Relaxed structures from a DFT study of interstitial N in GaAs (F-43m)

They can include metastable forms, forms that only their symmetry keeps from distorting, and reference structures, such as a clean host or a free molecule. Many lattices were held, and may come from another functional. Learned potentials proposed many of the starting structures, and made any amorphous part.

A supercell with the defect (108 As, 108 Ga and 1 N atoms, charge -1), relaxed in r2SCAN:
217
Lattice="0 0 -17.0037 17.0042 0 0 0 -17.0043 0" pbc="T T T"
Ga 5.69 -17.001 -16.997
Ga 8.51 -14.164 -16.999
Ga 14.136 -14.131 -16.995
Ga 5.644 -11.357 -16.998
Ga 11.335 -11.326 -17.001
Ga 8.505 -8.535 -16.998
Ga 5.729 -5.721 -16.997
Ga 11.31 -5.694 -16.999
Ga 3.057 -2.908 -16.987
Ga 14.112 -2.878 -16.974
Ga 8.507 -2.84 -17.002
As 1.289 -15.707 -15.703
As 7.098 -15.58 -15.58
As 12.745 -15.582 -15.582
As 4.212 -12.797 -15.607
As 15.588 -12.756 -15.577
As 9.923 -12.747 -15.583
As 1.416 -9.923 -15.588
As 7.069 -9.932 -15.584
As 12.759 -9.919 -15.583
As 4.254 -7.087 -15.587
As 9.907 -7.11 -15.578
As 15.593 -7.081 -15.587
As 7.105 -4.264 -15.576
As 12.702 -4.284 -15.564
As 1.445 -4.216 -15.636
As 9.919 -1.417 -15.584
As 15.473 -1.463 -15.517
As 4.363 -1.444 -15.516
Ga 2.798 -0.017 -14.257
Ga 8.511 -16.999 -14.164
Ga 0.039 -14.212 -14.207
Ga 5.652 -14.176 -14.176
Ga 11.337 -14.165 -14.165
Ga 2.831 -11.354 -14.176
Ga 8.495 -11.34 -14.168
Ga 14.18 -11.337 -14.168
Ga 0.004 -8.501 -14.17
Ga 5.662 -8.506 -14.165
Ga 11.341 -8.509 -14.165
Ga 8.509 -5.68 -14.16
Ga 14.168 -5.673 -14.167
Ga 2.827 -5.646 -14.193
Ga 0.01 -2.831 -14.19
Ga 11.318 -2.837 -14.153
Ga 14.133 -16.996 -14.127
Ga 5.74 -2.839 -14.111
As 4.213 -15.605 -12.794
As 15.586 -15.578 -12.754
As 1.406 -12.755 -12.756
As 7.075 -12.756 -12.757
As 12.757 -12.75 -12.75
As 4.245 -9.926 -12.756
As 9.917 -9.922 -12.752
As 1.423 -7.078 -12.761
As 4.255 -4.251 -12.754
As 15.595 -4.253 -12.763
As 1.418 -1.415 -12.766
As 9.923 -15.582 -12.747
As 15.591 -9.917 -12.75
As 7.08 -7.088 -12.748
As 12.755 -7.089 -12.748
As 9.914 -4.258 -12.737
As 7.126 -1.408 -12.712
As 12.732 -1.422 -12.731
Ga 5.646 -16.998 -11.356
Ga 2.831 -14.175 -11.353
Ga 11.334 -17.002 -11.325
Ga 8.495 -14.168 -11.339
Ga 14.178 -14.169 -11.335
Ga 0.006 -11.331 -11.331
Ga 5.664 -11.337 -11.338
Ga 11.337 -11.337 -11.336
Ga 2.831 -8.502 -11.339
Ga 8.501 -8.504 -11.335
Ga 14.175 -8.503 -11.331
Ga 0.002 -5.668 -11.339
Ga 5.658 -5.671 -11.333
Ga 11.343 -5.671 -11.329
Ga 2.83 -2.832 -11.345
Ga 8.514 -2.839 -11.309
Ga 14.179 -2.836 -11.34
Ga 17.002 0 -11.348
As 1.416 -15.588 -9.923
As 7.071 -15.584 -9.931
As 12.757 -15.583 -9.918
As 4.245 -12.755 -9.926
As 9.917 -12.752 -9.921
As 15.591 -12.75 -9.917
As 1.415 -9.905 -9.906
As 7.082 -9.919 -9.92
As 12.754 -9.919 -9.918
As 4.244 -7.087 -9.915
As 9.919 -7.086 -9.918
As 15.592 -7.084 -9.916
As 1.417 -4.25 -9.92
As 7.076 -4.254 -9.914
As 12.764 -4.253 -9.918
As 4.247 -1.416 -9.923
As 9.929 -1.417 -9.918
As 15.59 -1.416 -9.921
Ga 8.508 -16.999 -8.534
Ga 0.004 -14.171 -8.501
Ga 5.662 -14.165 -8.506
Ga 11.34 -14.166 -8.507
Ga 2.832 -11.338 -8.504
Ga 8.501 -11.335 -8.503
Ga 14.176 -11.332 -8.502
Ga 0.008 -8.474 -8.474
Ga 5.664 -8.503 -8.503
Ga 11.338 -8.501 -8.501
Ga 2.829 -5.667 -8.493
Ga 8.498 -5.67 -8.502
Ga 14.183 -5.669 -8.495
Ga 0.001 -2.832 -8.498
Ga 5.658 -2.833 -8.498
Ga 11.338 -2.835 -8.512
Ga 2.833 0.001 -8.502
Ga 14.175 0.002 -8.503
As 4.255 -15.587 -7.088
As 9.91 -15.579 -7.106
As 15.592 -15.587 -7.083
As 1.423 -12.758 -7.081
As 7.081 -12.748 -7.088
As 12.755 -12.748 -7.089
As 4.245 -9.915 -7.087
As 9.919 -9.918 -7.086
As 15.593 -9.916 -7.084
As 7.081 -7.086 -7.086
As 12.758 -7.086 -7.086
As 9.926 -4.257 -7.095
As 4.238 -4.249 -7.075
As 15.589 -4.244 -7.075
As 1.418 -1.416 -7.081
As 7.122 -1.422 -7.124
As 12.734 -1.41 -7.104
As 1.403 -7.036 -7.036
Ga 5.732 -16.997 -5.724
Ga 11.314 -17 -5.691
Ga 2.828 -14.189 -5.651
Ga 8.51 -14.16 -5.679
Ga 14.169 -14.168 -5.672
Ga 0.002 -11.339 -5.668
Ga 5.659 -11.334 -5.67
Ga 11.344 -11.33 -5.67
Ga 2.829 -8.493 -5.666
Ga 8.498 -8.503 -5.67
Ga 14.183 -8.495 -5.668
Ga 5.665 -5.668 -5.668
Ga 11.337 -5.672 -5.671
Ga 8.516 -2.838 -5.681
Ga 14.135 -2.829 -5.695
Ga -0.002 -0.006 -5.657
Ga 0.016 -5.579 -5.579
Ga 2.822 -2.831 -5.643
As 7.105 -15.576 -4.265
As 12.706 -15.566 -4.281
As 4.256 -12.755 -4.25
As 15.595 -12.763 -4.253
As 9.915 -12.738 -4.258
As 7.077 -9.914 -4.254
As 12.764 -9.918 -4.253
As 9.926 -7.095 -4.257
As 7.11 -4.265 -4.266
As 12.746 -4.255 -4.256
As 4.361 -1.441 -4.345
As 9.92 -1.418 -4.257
As 15.508 -1.396 -4.302
As 1.443 -15.63 -4.226
As 1.417 -9.92 -4.25
As 4.239 -7.075 -4.249
As 15.589 -7.074 -4.244
As 1.377 -4.11 -4.11
Ga 3.049 -16.993 -2.926
Ga 14.119 -16.978 -2.875
Ga 8.507 -17.002 -2.841
Ga 0.013 -14.189 -2.832
Ga 11.32 -14.156 -2.836
Ga 5.736 -14.119 -2.835
Ga 2.831 -11.345 -2.832
Ga 8.514 -11.312 -2.838
Ga 14.178 -11.34 -2.836
Ga 0.002 -8.498 -2.831
Ga 5.659 -8.498 -2.833
Ga 11.338 -8.513 -2.834
Ga 8.516 -5.68 -2.838
Ga 14.133 -5.698 -2.828
Ga 2.822 -5.642 -2.83
Ga 5.706 -2.848 -2.847
Ga 11.337 -2.835 -2.835
Ga 16.802 -2.7 -2.694
As 15.482 -15.519 -1.462
As 9.919 -15.584 -1.417
As 4.353 -15.529 -1.445
As 1.42 -12.767 -1.415
As 7.121 -12.715 -1.41
As 12.733 -12.733 -1.422
As 4.247 -9.922 -1.417
As 9.927 -9.919 -1.417
As 15.591 -9.921 -1.417
As 1.417 -7.079 -1.417
As 7.121 -7.121 -1.422
As 12.732 -7.106 -1.41
As 4.357 -4.339 -1.44
As 9.92 -4.256 -1.418
As 15.5 -4.302 -1.395
N 0.319 -1.44 -1.414
As 7.098 -1.418 -1.419
As 12.75 -1.418 -1.418
As 2.072 -1.026 -1.036
Ga 16.69 -0.158 -0.152
Ga 2.794 -14.264 -0.018
Ga -0.001 -11.349 0
Ga 2.832 -8.501 0
Ga 14.176 -8.503 0.002
Ga 17.002 -5.652 -0.007
Ga 11.337 -0.001 -0.001
